Relaxed structures: Ba3O

In Ba3O, every O atom was replaced by C, N, S or Se. Each began in the structure of Ba3O, and the atoms and the lattice relaxed within its symmetry.

Ba3O (Cmme), relaxed in PBEsol (our DFT code):
{"group": "Cmme", "cell": {"a": 6.301, "b": 20.003, "c": 6.453}, "sites": [["Ba", "4g", 0, 0.25, 0.7478], ["Ba", "8m", 0, 0.0679, 0.2038], ["O", "4a", 0.25, 0, 0]]}

Ba3O (Cmme), relaxed in SCAN+rVV10 (VASP):
{"group": "Cmme", "cell": {"a": 6.362, "b": 20.545, "c": 6.588}, "sites": [["Ba", "4g", 0, 0.25, 0.7455], ["Ba", "8m", 0, 0.0667, 0.2003], ["O", "4a", 0.25, 0, 0]]}

Ba3O (Cmme), relaxed in r2SCAN+D3(BJ) (our DFT code):
{"group": "Cmme", "cell": {"a": 6.38, "b": 20.692, "c": 6.615}, "sites": [["Ba", "4g", 0, 0.25, 0.7457], ["Ba", "8m", 0, 0.0664, 0.1998], ["O", "4a", 0.25, 0, 0]]}

Ba3O (Cmme), relaxed in HSEsol+SOC (our DFT code):
{"group": "Cmme", "cell": {"a": 6.318, "b": 20.544, "c": 6.596}, "sites": [["Ba", "4g", 0, 0.25, 0.7476], ["Ba", "8m", 0, 0.0658, 0.1995], ["O", "4a", 0.25, 0, 0]]}

Ba3O (Cmme), relaxed in HSE06 (our DFT code):
{"group": "Cmme", "cell": {"a": 6.407, "b": 20.838, "c": 6.721}, "sites": [["Ba", "4g", 0, 0.25, 0.7475], ["Ba", "8m", 0, 0.0652, 0.1973], ["O", "4a", 0.25, 0, 0]]}

Ba3C (Cmme), unstable to distortion according to a learned potential, relaxed in PBEsol (our DFT code):
{"group": "Cmme", "cell": {"a": 6.949, "b": 22.037, "c": 3.928}, "sites": [["Ba", "4g", 0, 0.25, 0.2741], ["Ba", "8m", 0, 0.0695, 0.671], ["C", "4a", 0.25, 0, 0]]}

Ba3C (Cmme), unstable to distortion according to a learned potential, relaxed in r2SCAN+D3(BJ) (our DFT code):
{"group": "Cmme", "cell": {"a": 7.074, "b": 22.513, "c": 3.993}, "sites": [["Ba", "4g", 0, 0.25, 0.2915], ["Ba", "8m", 0, 0.0689, 0.6752], ["C", "4a", 0.25, 0, 0]]}

Ba3C (Cmme), unstable to distortion according to a learned potential, relaxed in HSEsol+SOC (our DFT code):
{"group": "Cmme", "cell": {"a": 7.021, "b": 22.8, "c": 4.017}, "sites": [["Ba", "4g", 0, 0.25, 0.2716], ["Ba", "8m", 0, 0.0668, 0.676], ["C", "4a", 0.25, 0, 0]]}

Ba3C (Cmme), unstable to distortion according to a learned potential, relaxed in HSE06 (our DFT code):
{"group": "Cmme", "cell": {"a": 7.161, "b": 23.509, "c": 4.178}, "sites": [["Ba", "4g", 0, 0.25, 0.2663], ["Ba", "8m", 0, 0.0657, 0.6958], ["C", "4a", 0.25, 0, 0]]}

Ba3N (Cmme), unstable to distortion according to a learned potential, relaxed in PBEsol (our DFT code):
{"group": "Cmme", "cell": {"a": 6.892, "b": 22.103, "c": 4.15}, "sites": [["Ba", "4g", 0, 0.25, 0.2699], ["Ba", "8m", 0, 0.0666, 0.7238], ["N", "4a", 0.25, 0, 0]]}

Ba3N (Cmme), unstable to distortion according to a learned potential, relaxed in SCAN+rVV10 (VASP):
{"group": "Cmme", "cell": {"a": 6.976, "b": 22.601, "c": 4.162}, "sites": [["Ba", "4g", 0, 0.25, 0.279], ["Ba", "8m", 0, 0.0655, 0.7229], ["N", "4a", 0.25, 0, 0]]}

Ba3N (Cmme), unstable to distortion according to a learned potential, relaxed in r2SCAN+D3(BJ) (our DFT code):
{"group": "Cmme", "cell": {"a": 6.991, "b": 22.655, "c": 4.163}, "sites": [["Ba", "4g", 0, 0.25, 0.277], ["Ba", "8m", 0, 0.0654, 0.7228], ["N", "4a", 0.25, 0, 0]]}

Ba3N (Cmme), unstable to distortion according to a learned potential, relaxed in HSEsol+SOC (our DFT code):
{"group": "Cmme", "cell": {"a": 6.961, "b": 22.847, "c": 4.22}, "sites": [["Ba", "4g", 0, 0.25, 0.2708], ["Ba", "8m", 0, 0.0641, 0.7337], ["N", "4a", 0.25, 0, 0]]}

Ba3N (Cmme), unstable to distortion according to a learned potential, relaxed in HSE06 (our DFT code):
{"group": "Cmme", "cell": {"a": 7.065, "b": 23.356, "c": 4.56}, "sites": [["Ba", "4g", 0, 0.25, 0.2603], ["Ba", "8m", 0, 0.0635, 0.7636], ["N", "4a", 0.25, 0, 0]]}

Ba3S (Cmme), unstable to distortion according to a learned potential, relaxed in r2SCAN (our DFT code):
{"group": "Cmme", "cell": {"a": 7.798, "b": 22.955, "c": 4.054}, "sites": [["Ba", "4g", 0, 0.25, 0.2395], ["Ba", "8m", 0, 0.0782, 0.5652], ["S", "4a", 0.25, 0, 0]]}

Ba3S (Cmme), unstable to distortion according to a learned potential, relaxed in PBEsol (our DFT code):
{"group": "Cmme", "cell": {"a": 7.613, "b": 22.367, "c": 3.958}, "sites": [["Ba", "4g", 0, 0.25, 0.2345], ["Ba", "8m", 0, 0.0781, 0.5554], ["S", "4a", 0.25, 0, 0]]}

Ba3S (Cmme), unstable to distortion according to a learned potential, relaxed in r2SCAN+D3(BJ) (our DFT code):
{"group": "Cmme", "cell": {"a": 7.719, "b": 22.741, "c": 3.994}, "sites": [["Ba", "4g", 0, 0.25, 0.2381], ["Ba", "8m", 0, 0.0787, 0.5411], ["S", "4a", 0.25, 0, 0]]}

Ba3S (Cmme), unstable to distortion according to a learned potential, relaxed in HSEsol+SOC (our DFT code):
{"group": "Cmme", "cell": {"a": 7.677, "b": 22.593, "c": 3.973}, "sites": [["Ba", "4g", 0, 0.25, 0.2301], ["Ba", "8m", 0, 0.0778, 0.5482], ["S", "4a", 0.25, 0, 0]]}

Ba3C (Cmme), held on the lattice of Ba3O, relaxed in r2SCAN (our DFT code):
{"group": "Cmme", "cell": {"a": 6.399, "b": 20.874, "c": 6.696}, "sites": [["Ba", "4g", 0, 0.25, 0.7432], ["Ba", "8m", 0, 0.0724, 0.2146], ["C", "4a", 0.25, 0, 0]]}

Ba3C (Cmme), held on the lattice of Ba3O, relaxed in PBEsol (our DFT code):
{"group": "Cmme", "cell": {"a": 6.303, "b": 19.997, "c": 6.453}, "sites": [["Ba", "4g", 0, 0.25, 0.7436], ["Ba", "8m", 0, 0.0745, 0.2213], ["C", "4a", 0.25, 0, 0]]}

Ba3C (Cmme), held on the lattice of Ba3O, relaxed in r2SCAN+D3(BJ) (our DFT code):
{"group": "Cmme", "cell": {"a": 6.38, "b": 20.692, "c": 6.615}, "sites": [["Ba", "4g", 0, 0.25, 0.7432], ["Ba", "8m", 0, 0.073, 0.2175], ["C", "4a", 0.25, 0, 0]]}

Ba3C (Cmme), held on the lattice of Ba3O, relaxed in HSEsol+SOC (our DFT code):
{"group": "Cmme", "cell": {"a": 6.318, "b": 20.545, "c": 6.596}, "sites": [["Ba", "4g", 0, 0.25, 0.7442], ["Ba", "8m", 0, 0.0724, 0.216], ["C", "4a", 0.25, 0, 0]]}

Ba3C (Cmme), held on the lattice of Ba3O, relaxed in HSE06 (our DFT code):
{"group": "Cmme", "cell": {"a": 6.406, "b": 20.834, "c": 6.722}, "sites": [["Ba", "4g", 0, 0.25, 0.7438], ["Ba", "8m", 0, 0.0717, 0.213], ["C", "4a", 0.25, 0, 0]]}
